Relaxed point defects in W8Cr (I4/mmm)

Each is one defect in a periodic cell, named by the atoms that it adds and removes. Nearby atoms may have rearranged, and its site needn't be the most stable one. Unless it was free, the lattice is the bulk crystal's, which may come from another functional.

Hf in place of one W atom (Cr6HfW47), relaxed in r2SCAN:
54
Lattice="0 -9.4136 0 9.4136 0 0 0 0 9.4291" pbc="T T T"
W 3.125 -9.409 0.002
W 0.007 -6.29 0.002
W 6.266 -6.256 0.002
Hf 3.194 -6.222 0.002
W 6.25 -3.166 0.002
W 3.16 -3.15 0.002
W 9.408 -3.114 0.002
W 6.302 -0.007 0.002
Cr 9.411 -0.005 0.001
W 1.521 -7.894 1.594
W 4.736 -7.854 1.598
W 7.879 -7.873 1.574
W 1.562 -4.68 1.598
Cr 4.742 -4.674 1.617
W 7.831 -4.703 1.574
W 4.712 -1.585 1.574
W 1.543 -1.536 1.574
W 7.878 -1.538 1.571
Cr 0.005 -9.41 3.142
W 6.296 -9.411 3.144
W 9.412 -6.291 3.149
W 6.254 -6.243 3.15
W 3.172 -3.162 3.149
W 6.252 -3.163 3.144
W 0.005 -3.119 3.144
W 3.125 -0.003 3.149
W 3.169 -6.247 3.15
W 1.545 -7.87 4.716
W 7.879 -7.871 4.716
W 4.712 -7.827 4.716
W 1.589 -4.704 4.716
Cr 4.712 -4.703 4.716
W 7.833 -4.708 4.716
W 4.707 -1.583 4.716
W 1.544 -1.537 4.716
W 7.875 -1.54 4.716
Cr 0.005 -9.41 6.29
W 6.296 -9.411 6.288
W 9.413 -6.291 6.283
W 3.169 -6.247 6.282
W 6.253 -6.243 6.283
W 3.172 -3.163 6.283
W 6.252 -3.163 6.288
W 0.005 -3.119 6.288
W 3.125 -0.003 6.283
W 1.522 -7.894 7.839
W 4.736 -7.854 7.834
W 1.562 -4.68 7.834
Cr 4.742 -4.674 7.816
W 7.879 -7.873 7.858
W 7.831 -4.704 7.859
W 4.712 -1.584 7.859
W 1.543 -1.536 7.858
W 7.878 -1.538 7.861

Hf in place of one Cr atom (Cr5HfW48), relaxed in r2SCAN:
54
Lattice="0 -9.4136 0 9.4136 0 0 0 0 9.4291" pbc="T T T"
Hf 0.005 -9.411 0.001
W 3.14 -9.411 0.002
W 6.283 -9.411 0.001
W 0.005 -6.275 0.002
W 3.18 -6.235 0.002
W 6.243 -6.235 0.002
W 3.18 -3.172 0.002
W 6.242 -3.174 0.002
W 0.005 -3.133 0.002
W 1.589 -7.827 1.612
W 4.712 -7.822 1.575
W 7.834 -7.827 1.612
W 1.593 -4.704 1.575
Cr 4.71 -4.705 1.569
W 7.83 -4.704 1.575
W 1.589 -1.581 1.613
W 4.712 -1.586 1.575
W 7.834 -1.581 1.612
W 3.171 -6.245 3.144
W 6.252 -6.244 3.144
W 3.171 -3.164 3.144
W 6.251 -3.164 3.144
Cr 0.005 -9.411 3.168
W 3.133 -9.411 3.152
W 6.289 -9.411 3.152
W 0.004 -6.282 3.152
W 0.004 -3.126 3.152
W 1.544 -7.872 4.716
W 7.88 -7.872 4.716
W 4.712 -7.826 4.716
W 1.59 -4.704 4.716
Cr 4.712 -4.704 4.716
W 7.834 -4.704 4.716
W 4.711 -1.582 4.716
W 1.543 -1.536 4.716
W 7.88 -1.536 4.716
Cr 0.004 -9.411 6.265
W 3.133 -9.411 6.28
W 6.289 -9.411 6.28
W 0.004 -6.282 6.28
W 3.171 -6.245 6.288
W 6.252 -6.244 6.288
W 3.171 -3.164 6.288
W 6.251 -3.164 6.288
W 0.004 -3.126 6.28
W 1.589 -7.827 7.82
W 7.834 -7.827 7.82
W 1.588 -1.582 7.82
W 7.834 -1.581 7.82
W 4.711 -7.822 7.858
W 1.593 -4.704 7.858
Cr 4.711 -4.705 7.863
W 7.83 -4.704 7.858
W 4.711 -1.586 7.858
